Relaxed structures from a DFT study of interstitial H in amorphous In-Ga-Zn oxide (In:Ga:Zn = 3:2:1)

They can include metastable forms and reference structures, such as a clean host or a free molecule. Learned potentials proposed many of the starting structures, and made any amorphous part.

A periodic cell (Ga24HIn36O102Zn12, charge +1), relaxed in r2SCAN:
175
Lattice="13.0706 0 0 0 13.0706 0 0 0 13.0706" pbc="T T T"
Ga 10.943 2.042 0.133
O 6.98 12.276 0.125
O 12.093 9.246 0.245
O 10.345 12.042 0.331
Ga 5.438 11.257 0.375
Zn 8.157 2.507 0.702
O 8.733 9.187 0.71
In 12.252 11.35 0.729
O 6.256 1.775 0.886
O 0.592 3.064 0.884
O 10.289 3.624 0.907
O 3.208 1.331 0.998
O 4.529 4.039 1.077
Ga 7.837 5.853 1.13
Zn 0.591 8.295 1.125
O 3.809 11.738 1.125
Zn 4.554 5.98 1.166
In 10.484 8.059 1.233
O 5.872 9.736 1.354
O 6.427 6.901 1.509
O 11.473 1.097 1.611
In 2.582 3.418 1.61
O 7.685 4.122 1.644
Ga 0.014 5.282 1.557
O 0.931 12.177 1.612
O 9.639 6.061 1.682
Ga 7.113 0.103 1.799
In 3.761 9.49 2.045
O 1.768 5.344 2.128
O 12.318 7.061 2.104
O 8.5 1.259 2.273
Ga 4.071 0.371 2.37
O 1.67 9.254 2.391
O 8.222 11.667 2.399
In 10.012 12.747 2.382
In 5.987 3.351 2.498
O 4.033 7.372 2.539
In 7.732 9.711 2.477
Ga 10.23 4.442 2.636
In 12.82 2.227 2.674
O 11.511 11.219 2.784
O 12.147 4.308 2.868
O 5.694 12.638 2.881
O 4.634 1.973 3.291
O 9.874 8.607 3.294
Zn 2.557 6.527 3.443
Ga 1.245 12.334 3.405
O 1.637 2.881 3.517
O 4.993 4.949 3.555
In 5.899 6.887 3.711
O 2.899 0.003 3.777
O 0.066 0.615 4.018
Ga 12.051 7.028 3.962
O 7.221 8.485 3.975
Ga 11.044 9.902 3.964
O 4.257 10.09 3.977
O 7.76 5.888 4.149
Zn 8.808 1.877 4.173
O 9.914 3.47 4.151
Ga 1.142 9.425 4.16
O 12.472 8.79 4.363
O 9.772 0.146 4.527
Zn 0.823 4.311 4.526
Ga 8.939 7.266 4.525
O 7.011 2.75 4.559
O 0.429 6.188 4.649
O 10.575 6.209 4.64
Zn 2.334 1.589 4.803
O 1.071 11.126 4.77
In 5.455 11.596 4.755
Ga 5.473 1.788 4.926
O 2.185 8.196 5.076
Ga 4.33 4.539 5.19
O 2.759 5.483 5.262
O 7.37 10.904 5.337
In 11.752 12.774 5.252
O 10.789 10.82 5.497
O 3.925 2.732 5.614
Zn 7.484 4.539 5.556
Zn 3.887 8.959 5.594
O 5.29 7.543 5.758
O 5.739 0.297 5.907
In 10.789 4.406 5.948
O 12.809 3.652 5.981
Ga 1.548 6.716 6.029
In 6.808 9.017 6.122
O 8.667 8.021 6.168
In 9.018 11.73 6.171
O 5.689 4.836 6.366
O 11.389 1.421 6.514
O 1.641 1.293 6.631
O 4.943 10.354 6.553
O 8.91 4.487 6.829
Ga 0.006 2.128 7.011
O 12.604 12.064 7.022
O 8.782 0.385 7.358
In 1.537 12.138 7.37
In 3.578 2.737 7.64
In 4.818 6.265 7.591
O 0.862 6.694 7.656
O 3.421 7.949 7.743
O 11.281 8.288 7.685
In 11.97 10.214 7.724
In 6.772 0.681 7.781
O 9.755 10.647 7.948
Ga 10.406 1.149 8.019
O 5.606 2.355 8.087
O 11.285 4.976 8.089
In 9.251 8.531 8.092
O 7.196 9.128 8.234
Ga 4.808 11.109 8.21
O 3.435 12.34 8.203
O 3.539 4.737 8.289
Zn 12.073 6.695 8.309
H 3.94 8.605 8.263
O 1.07 9.983 8.273
O 12.726 2.013 8.816
In 9.195 4.917 8.887
O 6.175 12.114 8.861
In 1.697 7.993 9.031
O 9.867 2.567 9.079
O 2.781 2.349 9.426
O 5.587 6.87 9.401
O 1.062 12.645 9.373
O 4.63 9.678 9.457
O 10.77 0.064 9.584
O 8.999 7.044 9.564
Ga 6.188 8.601 9.634
Ga 6.273 3.024 9.674
In 11.841 3.607 9.733
O 7.329 4.504 9.691
Zn 9.865 11.26 9.773
O 11.909 10.423 9.946
O 7.194 1.436 10.002
In 2.95 0.41 10.082
O 12.76 7.465 10.156
In 2.969 4.309 10.296
In 0.935 10.771 10.36
In 12.684 0.489 10.52
O 2.451 6.4 10.529
In 9.185 1.173 10.566
O 0.64 4.136 10.697
O 10.384 4.678 10.669
O 2.249 9.061 10.771
O 8.48 12.184 10.884
In 6.378 12.675 10.919
O 5.146 3.788 10.97
O 9.475 9.556 11.021
In 6.234 5.729 11.056
In 11.504 8.829 11.215
Ga 3.84 10.131 11.192
O 4.662 0.769 11.309
Ga 8.715 7.743 11.291
O 6.892 8.244 11.337
O 2.777 11.646 11.287
In 0.503 6.087 11.491
O 1.479 1.114 11.637
O 5.488 10.882 11.648
O 12.047 2.17 11.715
Ga 3.042 7.517 11.985
O 0.118 11.908 12.013
Ga 0.92 2.83 12.113
O 2.695 3.545 12.287
O 8.033 5.954 12.314
O 4.698 6.571 12.35
O 10.329 7.35 12.252
O 9.286 1.701 12.49
In 4.601 2.409 12.622
In 10.256 5.23 12.582
In 8.778 10.98 12.623
O 3.879 9.033 12.802
O 12.334 5.386 12.976
O 1.527 7.183 12.976
Zn 5.867 8.23 13.061
In 2.123 12.717 13.054

A periodic cell (Ga24HIn36O102Zn12, charge +1), relaxed in HSE06:
175
Lattice="13.0706 0 0 0 13.0706 0 0 0 13.0706" pbc="T T T"
Ga 10.929 2.054 0.122
O 12.085 9.244 0.242
O 6.983 12.254 0.155
O 10.325 12.046 0.331
Ga 5.43 11.254 0.378
Zn 8.12 2.477 0.693
O 8.745 9.208 0.724
In 12.233 11.354 0.694
O 6.225 1.764 0.891
O 0.613 3.027 0.873
O 10.29 3.642 0.889
O 3.202 1.333 0.991
O 4.493 4.031 1.088
Ga 7.836 5.842 1.11
Zn 0.588 8.304 1.117
O 3.817 11.755 1.129
Zn 4.571 5.975 1.162
In 10.475 8.057 1.234
O 5.865 9.735 1.356
O 6.435 6.893 1.507
O 11.438 1.116 1.602
In 2.567 3.401 1.625
O 7.646 4.114 1.605
Ga 0.009 5.302 1.562
O 0.92 12.165 1.565
O 9.629 6.054 1.681
Ga 7.108 0.078 1.826
O 1.761 5.329 2.116
O 12.309 7.057 2.106
In 3.776 9.476 2.065
O 8.488 1.245 2.264
Ga 4.063 0.378 2.369
O 1.697 9.223 2.389
In 10.008 12.739 2.386
In 5.968 3.347 2.485
In 7.721 9.715 2.463
O 8.214 11.663 2.453
In 12.819 2.204 2.639
Ga 10.233 4.435 2.616
O 4.049 7.367 2.555
O 11.487 11.194 2.728
O 12.149 4.292 2.852
O 5.684 12.67 2.921
O 4.608 1.994 3.296
O 9.89 8.583 3.289
Zn 2.57 6.496 3.433
Ga 1.224 12.34 3.359
O 1.601 2.884 3.526
O 5.022 4.956 3.558
O 2.861 0.028 3.742
In 5.918 6.898 3.709
Ga 11.046 9.901 3.934
O 0.011 0.587 3.956
Ga 12.051 7.039 3.965
O 7.222 8.507 3.968
O 4.282 10.103 3.976
O 9.889 3.507 4.145
Ga 1.143 9.425 4.145
Zn 8.814 1.887 4.153
O 7.756 5.911 4.182
O 12.473 8.796 4.34
O 9.789 0.161 4.516
Zn 0.713 4.299 4.504
Ga 8.947 7.277 4.53
O 6.996 2.749 4.552
O 0.437 6.194 4.639
O 10.587 6.229 4.672
O 1.054 11.129 4.702
Zn 2.312 1.588 4.811
In 5.466 11.6 4.772
Ga 5.463 1.789 4.914
O 2.173 8.232 5.11
Ga 4.322 4.548 5.17
O 2.782 5.522 5.259
In 11.765 12.754 5.252
O 10.765 10.834 5.442
O 7.359 10.925 5.389
O 3.92 2.74 5.638
Zn 7.462 4.538 5.57
Zn 3.894 8.97 5.59
O 5.311 7.56 5.765
O 5.72 0.312 5.916
O 12.734 3.636 5.98
In 10.75 4.436 5.955
Ga 1.553 6.729 6.019
In 6.815 9.031 6.126
O 8.668 8.045 6.16
In 9.037 11.723 6.162
O 5.649 4.833 6.383
O 11.382 1.347 6.546
O 1.522 1.205 6.561
O 4.939 10.366 6.559
O 8.895 4.509 6.852
Ga 13.039 2.116 7.007
O 12.618 11.969 6.985
O 8.774 0.351 7.366
In 1.514 12.2 7.376
In 4.847 6.311 7.591
In 3.783 2.869 7.673
O 0.88 6.7 7.653
O 11.286 8.274 7.687
In 6.78 0.659 7.774
O 3.442 7.956 7.781
In 12.002 10.175 7.772
O 9.783 10.633 7.939
Ga 10.385 1.121 8.037
O 5.75 2.399 8.096
O 11.275 4.975 8.1
In 9.262 8.531 8.074
O 7.213 9.132 8.23
Ga 4.785 11.113 8.212
O 3.404 12.326 8.213
O 3.59 4.805 8.348
Zn 12.093 6.687 8.316
H 3.95 8.617 8.298
O 1.071 9.953 8.325
O 12.731 2.022 8.82
In 9.207 4.94 8.903
O 6.136 12.139 8.867
In 1.706 7.984 9.042
O 9.867 2.535 9.098
O 2.846 2.358 9.352
O 5.647 6.879 9.392
O 1.049 12.651 9.377
O 4.646 9.687 9.466
O 10.769 0.045 9.601
O 9.021 7.062 9.559
Ga 6.21 8.618 9.636
Ga 6.352 3.015 9.731
In 11.834 3.597 9.73
O 7.374 4.508 9.742
Zn 9.865 11.234 9.773
O 7.21 1.411 10.05
O 11.922 10.394 9.966
In 2.943 0.43 10.063
O 12.761 7.445 10.178
In 2.96 4.3 10.301
In 0.944 10.774 10.358
In 12.679 0.485 10.524
O 2.446 6.39 10.543
In 9.192 1.136 10.581
O 0.634 4.128 10.701
O 10.397 4.671 10.672
O 2.263 9.054 10.779
O 8.462 12.162 10.888
In 6.364 12.672 10.921
O 5.179 3.778 10.983
O 9.495 9.552 11.042
In 6.23 5.728 11.053
In 11.51 8.809 11.225
Ga 3.836 10.137 11.197
O 4.651 0.775 11.296
Ga 8.717 7.746 11.285
O 6.91 8.284 11.338
O 2.769 11.649 11.282
In 0.514 6.075 11.497
O 1.49 1.11 11.616
O 12.052 2.154 11.718
O 5.474 10.903 11.654
Ga 3.038 7.526 11.985
O 0.102 11.914 11.989
Ga 0.924 2.817 12.104
O 2.704 3.524 12.256
O 8.027 5.973 12.302
O 4.703 6.577 12.343
O 10.322 7.347 12.263
O 9.281 1.73 12.474
In 4.589 2.401 12.621
In 10.27 5.238 12.573
In 8.781 10.975 12.617
O 3.885 9.036 12.804
O 12.345 5.38 12.978
O 1.525 7.184 12.972
In 2.131 12.721 13.04
Zn 5.866 8.229 13.051

A periodic cell (Ga24HIn36O102Zn12, charge -1), relaxed in r2SCAN:
175
Lattice="13.0706 0 0 0 13.0706 0 0 0 13.0706" pbc="T T T"
O 7.03 12.29 0.148
Ga 10.989 2.082 0.162
Ga 5.469 11.295 0.399
O 10.343 12.064 0.395
O 11.994 9.31 0.486
Zn 8.19 2.524 0.691
O 8.707 9.206 0.709
In 12.266 11.402 0.79
O 6.284 1.786 0.87
O 0.632 3.058 0.912
O 10.314 3.667 0.909
O 3.226 1.361 1.009
O 4.553 4.052 1.068
Ga 7.87 5.864 1.085
Zn 4.569 5.993 1.117
Zn 0.579 8.321 1.05
O 3.838 11.794 1.125
In 10.467 8.075 1.276
O 5.905 9.769 1.365
O 6.461 6.91 1.463
In 2.611 3.439 1.636
O 7.7 4.139 1.607
Ga 0.059 5.318 1.574
O 0.955 12.238 1.638
O 11.495 1.157 1.666
O 9.654 6.088 1.689
Ga 7.142 0.126 1.813
In 3.792 9.464 2.015
O 12.391 7.045 2.144
O 1.81 5.368 2.157
O 8.512 1.303 2.288
O 1.687 9.33 2.27
Ga 4.098 0.383 2.361
In 10.027 12.802 2.413
In 6.021 3.364 2.479
O 4.079 7.354 2.496
In 7.756 9.761 2.488
O 8.246 11.714 2.464
In 12.852 2.285 2.741
Ga 10.277 4.491 2.651
O 12.177 4.343 2.872
O 11.564 11.34 2.889
O 5.718 12.647 2.882
O 4.681 1.983 3.271
O 9.877 8.671 3.296
Ga 1.295 12.355 3.423
Zn 2.577 6.579 3.457
O 1.677 2.919 3.557
O 5.047 4.938 3.554
In 5.937 6.884 3.664
O 2.953 0.018 3.797
O 7.269 8.474 3.936
Ga 12.163 7.01 4.014
Ga 1.183 9.427 4.047
Ga 11.083 9.925 3.96
O 4.269 10.058 3.962
O 0.141 0.649 4.069
O 7.802 5.887 4.116
Zn 8.841 1.912 4.196
O 9.961 3.49 4.151
O 12.511 8.812 4.314
Ga 8.968 7.282 4.492
O 9.797 0.179 4.553
O 7.043 2.757 4.567
O 10.606 6.225 4.583
Zn 0.98 4.363 4.673
O 1.127 11.098 4.729
In 5.437 11.579 4.742
Zn 2.347 1.592 4.821
O 2.228 8.121 4.822
Ga 5.509 1.781 4.909
O 0.422 6.184 4.891
Ga 4.375 4.515 5.181
O 2.778 5.413 5.248
In 11.796 12.735 5.225
O 7.375 10.902 5.306
O 10.796 10.818 5.507
O 3.975 2.71 5.606
Zn 7.511 4.572 5.551
Zn 3.889 8.891 5.617
O 5.367 7.531 5.685
O 5.762 0.285 5.888
In 10.851 4.46 5.938
O 12.818 3.581 5.963
O 8.691 8.012 6.142
In 6.831 9.007 6.082
Ga 1.766 6.796 6.16
In 9.018 11.741 6.151
O 5.723 4.84 6.363
O 11.446 1.337 6.544
O 4.947 10.351 6.529
O 1.719 1.338 6.683
O 8.952 4.514 6.803
Ga 0.038 2.094 7.031
O 12.694 12.003 6.972
O 8.778 0.412 7.327
O 3.209 7.669 7.258
In 4.77 6.268 7.534
In 1.58 12.024 7.465
In 3.543 2.667 7.627
O 11.276 8.293 7.623
O 0.829 6.709 7.703
In 11.973 10.207 7.73
In 6.776 0.688 7.766
O 9.711 10.669 7.922
Ga 10.392 1.156 8.005
O 5.604 2.345 8.081
O 11.303 4.982 8.084
In 9.264 8.538 8.067
O 7.207 9.094 8.192
Ga 4.852 11.078 8.198
O 3.477 12.324 8.226
O 3.551 4.669 8.264
Zn 12.09 6.728 8.344
O 1.114 9.96 8.343
O 12.777 2.018 8.842
O 6.209 12.122 8.847
In 9.224 4.921 8.872
In 1.926 7.977 8.921
O 9.873 2.589 9.048
O 5.52 6.866 9.356
O 1.072 12.574 9.436
O 2.842 2.298 9.46
O 9.024 7.048 9.548
O 4.717 9.73 9.471
O 10.773 0.114 9.578
O 7.335 4.524 9.645
Ga 6.173 8.575 9.577
Ga 6.278 3.04 9.651
In 11.876 3.626 9.722
Zn 9.904 11.275 9.758
O 11.817 10.513 9.862
O 7.213 1.46 10.013
In 2.962 0.358 10.116
O 12.654 7.39 10.155
In 2.985 4.278 10.278
In 12.698 0.487 10.538
O 2.478 6.339 10.501
In 0.895 10.683 10.475
In 9.21 1.212 10.572
O 0.661 4.125 10.702
O 10.378 4.627 10.678
O 2.524 8.929 10.674
O 8.515 12.204 10.886
In 6.415 12.679 10.908
O 5.178 3.792 10.969
In 6.263 5.763 11.015
O 9.522 9.562 11.055
Ga 3.916 10.128 11.191
O 4.679 0.732 11.341
Ga 8.772 7.763 11.276
O 6.912 8.198 11.281
In 11.611 8.894 11.256
O 2.761 11.581 11.334
In 0.534 6.111 11.45
O 1.526 1.131 11.642
O 12.083 2.184 11.739
H 0.352 9.374 11.679
O 5.538 10.903 11.679
Ga 3.084 7.525 11.93
Ga 0.945 2.84 12.131
O 0.065 12.027 12.064
O 2.722 3.554 12.291
O 8.082 5.957 12.281
O 4.732 6.582 12.31
O 10.372 7.383 12.275
O 9.337 1.707 12.506
In 4.611 2.414 12.614
In 10.328 5.271 12.571
In 8.818 10.988 12.62
O 3.931 9.04 12.837
O 12.401 5.387 12.976
O 1.573 7.19 12.951
Zn 5.911 8.262 13.04
In 2.128 12.738 13.065

A periodic cell (Ga24HIn36O102Zn12, charge -1), relaxed in HSE06:
175
Lattice="13.0706 0 0 0 13.0706 0 0 0 13.0706" pbc="T T T"
Ga 10.972 2.073 0.148
O 7.04 12.26 0.18
Ga 5.461 11.294 0.4
O 10.325 12.06 0.412
O 11.989 9.305 0.464
Zn 8.162 2.494 0.675
O 8.726 9.23 0.722
In 12.248 11.397 0.772
O 6.266 1.779 0.858
O 0.634 3.014 0.893
O 10.299 3.668 0.873
O 3.225 1.365 1.005
Zn 0.582 8.33 1.039
O 4.523 4.046 1.075
Ga 7.867 5.854 1.075
Zn 4.578 5.99 1.135
O 3.842 11.812 1.121
In 10.465 8.078 1.274
O 5.901 9.766 1.357
O 6.466 6.905 1.468
In 2.584 3.443 1.61
O 7.677 4.13 1.58
Ga 0.044 5.349 1.584
O 0.946 12.221 1.611
O 11.464 1.179 1.669
O 9.65 6.08 1.679
Ga 7.147 0.099 1.835
In 3.811 9.44 2.03
O 1.802 5.372 2.119
O 12.373 7.062 2.147
O 8.505 1.287 2.282
O 1.716 9.293 2.272
Ga 4.104 0.391 2.357
In 10.029 12.797 2.427
In 6.005 3.364 2.458
O 4.085 7.345 2.527
In 7.744 9.768 2.466
O 8.249 11.71 2.528
Ga 10.271 4.463 2.606
In 12.852 2.28 2.714
O 12.162 4.332 2.841
O 11.554 11.325 2.857
O 5.714 12.645 2.889
O 4.707 1.977 3.269
O 9.907 8.659 3.298
Ga 1.291 12.376 3.395
O 1.652 2.945 3.539
Zn 2.553 6.568 3.463
O 5.097 4.948 3.558
In 5.963 6.899 3.672
O 2.929 0.064 3.768
O 7.277 8.506 3.929
O 4.305 10.08 3.948
O 0.117 0.646 4.039
Ga 12.172 7.035 4.02
Ga 1.198 9.431 4.038
Ga 11.094 9.933 3.953
O 9.933 3.542 4.141
O 7.826 5.925 4.13
Zn 8.855 1.93 4.177
O 12.526 8.832 4.314
Ga 8.993 7.309 4.499
O 9.832 0.203 4.555
O 7.061 2.766 4.569
Zn 0.945 4.362 4.688
O 10.642 6.28 4.662
O 1.151 11.106 4.679
In 5.467 11.584 4.747
Zn 2.383 1.645 4.802
O 0.506 6.224 4.793
Ga 5.535 1.794 4.906
O 2.249 8.161 4.856
Ga 4.399 4.534 5.175
In 11.826 12.735 5.238
O 2.795 5.412 5.254
O 7.374 10.919 5.363
Zn 7.516 4.586 5.543
O 10.793 10.847 5.484
O 4.03 2.736 5.599
Zn 3.921 8.902 5.597
O 5.387 7.551 5.683
O 5.779 0.293 5.876
In 10.81 4.509 5.945
O 12.741 3.63 5.965
O 8.697 8.047 6.138
In 6.84 9.015 6.083
In 9.033 11.755 6.144
Ga 1.799 6.81 6.153
O 5.73 4.877 6.366
O 4.942 10.364 6.527
O 11.501 1.281 6.586
O 1.751 1.572 6.662
O 8.942 4.537 6.824
O 12.755 11.908 6.933
Ga 0.037 2.162 7.044
O 8.779 0.409 7.326
O 3.228 7.64 7.284
In 1.585 11.844 7.542
In 3.519 2.681 7.61
In 4.779 6.258 7.558
O 11.26 8.29 7.649
O 0.824 6.738 7.672
In 6.775 0.696 7.753
In 11.943 10.19 7.755
O 9.717 10.664 7.915
Ga 10.397 1.148 8.011
O 5.591 2.334 8.08
O 11.283 4.987 8.117
In 9.253 8.531 8.064
O 7.205 9.082 8.192
Ga 4.862 11.07 8.199
O 3.45 12.281 8.235
O 3.559 4.662 8.282
Zn 12.096 6.727 8.356
O 1.103 9.903 8.402
O 6.19 12.146 8.835
O 12.768 2.039 8.853
In 9.212 4.923 8.891
In 1.944 7.933 8.936
O 9.868 2.571 9.05
O 5.54 6.858 9.367
O 1.056 12.548 9.444
O 2.87 2.283 9.46
O 9.02 7.053 9.55
O 4.737 9.739 9.483
O 10.764 0.106 9.585
Ga 6.265 3.03 9.646
Ga 6.178 8.571 9.583
In 11.856 3.626 9.736
O 7.327 4.512 9.651
Zn 9.891 11.265 9.76
O 11.808 10.489 9.869
O 7.205 1.454 10.009
In 2.943 0.351 10.115
O 12.636 7.357 10.187
In 2.983 4.251 10.279
In 12.687 0.477 10.532
O 2.472 6.308 10.508
In 0.873 10.67 10.516
In 9.194 1.203 10.562
O 0.64 4.115 10.717
O 10.349 4.596 10.695
O 2.558 8.894 10.668
O 8.492 12.201 10.888
In 6.398 12.678 10.892
O 5.182 3.78 10.978
In 6.254 5.741 11.019
O 9.525 9.564 11.07
Ga 3.911 10.123 11.198
O 4.667 0.722 11.332
Ga 8.759 7.766 11.274
O 6.917 8.228 11.285
In 11.6 8.873 11.252
O 2.738 11.565 11.341
In 0.543 6.093 11.463
O 1.518 1.102 11.639
O 12.078 2.157 11.737
H 0.363 9.341 11.676
O 5.517 10.931 11.682
Ga 3.089 7.514 11.931
Ga 0.94 2.813 12.119
O 0.026 12.022 12.05
O 2.718 3.523 12.273
O 8.059 5.966 12.273
O 4.735 6.575 12.315
O 10.35 7.383 12.281
O 9.328 1.705 12.483
In 4.6 2.398 12.612
In 10.334 5.281 12.563
In 8.82 10.994 12.615
O 3.935 9.036 12.842
O 1.571 7.194 12.936
O 12.395 5.399 12.985
Zn 5.906 8.252 13.035
In 2.137 12.737 13.069

A periodic cell (Ga24HIn36O102Zn12, charge +1), relaxed in r2SCAN:
175
Lattice="13.0706 0 0 0 13.0706 0 0 0 13.0706" pbc="T T T"
In 2.133 12.674 0.008
O 7.004 12.29 0.093
Ga 10.954 2.025 0.16
O 12.085 9.224 0.232
O 10.38 12.09 0.323
Ga 5.461 11.275 0.36
Zn 8.204 2.549 0.711
O 8.767 9.217 0.696
In 12.258 11.319 0.728
O 6.295 1.804 0.869
O 0.559 3.08 0.92
O 10.29 3.629 0.897
O 3.216 1.33 1.019
O 4.529 4.033 1.091
Ga 7.849 5.852 1.131
Zn 0.598 8.266 1.085
O 3.819 11.737 1.098
Zn 4.463 5.976 1.18
In 10.497 8.053 1.236
O 5.884 9.74 1.32
Ga 0.028 5.269 1.52
O 6.432 6.904 1.47
In 2.572 3.417 1.614
O 0.925 12.165 1.618
Ga 7.155 0.143 1.748
O 11.484 1.148 1.677
O 7.724 4.135 1.696
O 9.647 6.073 1.679
O 1.803 5.373 2.026
In 3.756 9.5 1.982
O 12.339 7.062 2.097
O 8.525 1.29 2.285
O 1.665 9.251 2.347
Ga 4.096 0.384 2.376
In 7.748 9.734 2.449
O 8.247 11.693 2.368
In 10.04 12.77 2.392
In 6.002 3.359 2.491
O 3.998 7.378 2.534
Ga 10.232 4.455 2.625
In 12.796 2.317 2.768
O 11.504 11.21 2.775
O 5.734 12.666 2.806
O 12.136 4.381 2.869
O 4.682 1.975 3.312
O 9.831 8.626 3.284
Zn 2.442 6.589 3.416
Ga 1.261 12.383 3.396
O 1.645 2.957 3.548
O 5.091 4.953 3.591
In 5.931 6.907 3.6
O 2.909 0.05 3.772
O 4.26 10.321 3.831
O 7.145 8.56 3.95
O 0.098 0.66 4.041
Ga 12.175 6.99 3.976
Ga 11.026 9.894 3.953
O 7.81 5.955 4.125
Ga 1.097 9.455 4.103
Zn 8.847 1.901 4.187
O 9.941 3.506 4.165
O 12.457 8.795 4.327
O 9.816 0.16 4.537
Ga 9.019 7.285 4.525
O 7.06 2.806 4.597
O 0.653 6.312 4.615
Zn 1.006 4.405 4.698
O 10.663 6.255 4.687
O 1.046 11.155 4.731
In 5.57 11.682 4.687
Zn 2.388 1.649 4.775
Ga 5.526 1.846 4.953
O 2.222 8.348 5.054
Ga 4.399 4.574 5.228
O 2.799 5.429 5.234
In 11.81 12.746 5.247
O 7.428 10.95 5.322
Zn 3.792 9.329 5.404
Zn 7.532 4.602 5.531
O 5.189 7.786 5.488
O 10.821 10.813 5.495
O 4.003 2.77 5.649
O 5.806 0.332 5.892
O 12.835 3.666 5.979
In 10.827 4.452 5.969
O 8.659 8.069 6.13
In 6.817 9.077 6.078
Ga 1.904 6.832 6.156
H 4.57 7.478 6.199
In 9.072 11.755 6.177
O 5.743 5.064 6.366
O 11.45 1.388 6.515
O 4.971 10.424 6.49
O 1.712 1.359 6.643
O 8.933 4.545 6.826
Ga 0.035 2.146 7.018
O 12.64 12.019 7.03
O 3.424 7.391 7.335
O 8.823 0.393 7.371
In 1.564 12.05 7.406
In 3.477 2.465 7.644
O 0.85 6.819 7.621
O 11.249 8.261 7.652
In 11.995 10.152 7.69
In 6.808 0.674 7.786
O 9.745 10.629 7.937
Ga 10.464 1.136 8.026
In 4.79 5.902 7.964
O 5.567 2.313 8.079
O 11.301 4.987 8.118
In 9.231 8.518 8.075
O 7.138 9.023 8.194
O 1.185 9.956 8.223
Ga 4.82 11.082 8.194
O 3.469 12.354 8.185
O 3.411 4.464 8.313
Zn 12.131 6.719 8.326
O 12.731 1.998 8.819
O 6.199 12.089 8.84
In 9.179 4.922 8.893
In 2.027 7.98 8.874
O 9.878 2.551 9.061
O 4.612 9.676 9.436
O 1.076 12.579 9.394
O 2.756 2.205 9.495
O 10.798 0.049 9.593
O 7.223 4.539 9.579
O 5.459 6.857 9.596
O 8.977 7.039 9.559
Ga 6.132 8.578 9.625
Ga 6.245 2.994 9.66
In 11.83 3.595 9.736
Zn 9.893 11.252 9.752
O 11.942 10.373 9.889
O 7.21 1.437 9.989
In 2.964 0.303 10.145
O 12.697 7.433 10.17
In 2.896 4.169 10.328
In 0.947 10.675 10.346
In 12.705 0.435 10.543
O 2.5 6.323 10.473
In 9.21 1.177 10.568
O 0.631 4.089 10.722
O 10.314 4.593 10.682
O 2.308 8.981 10.696
O 8.508 12.191 10.866
In 6.407 12.655 10.9
O 5.142 3.736 10.989
O 9.495 9.574 11.004
In 6.231 5.658 11.148
In 11.501 8.802 11.202
Ga 3.873 10.098 11.177
Ga 8.704 7.777 11.27
O 6.899 8.275 11.326
O 2.764 11.567 11.312
O 4.679 0.71 11.352
In 0.521 6.086 11.431
O 5.506 10.876 11.637
O 1.458 1.059 11.693
O 12.049 2.131 11.732
Ga 3.063 7.473 11.93
O 0.12 11.822 11.999
Ga 0.883 2.78 12.159
O 2.677 3.478 12.323
O 8.017 5.901 12.317
O 10.28 7.348 12.251
O 4.689 6.538 12.384
O 9.297 1.682 12.502
In 4.606 2.371 12.644
In 10.271 5.239 12.57
In 8.817 11.009 12.619
O 3.884 9.004 12.773
O 12.342 5.406 12.941
O 1.534 7.19 12.908
Zn 5.866 8.226 13.039
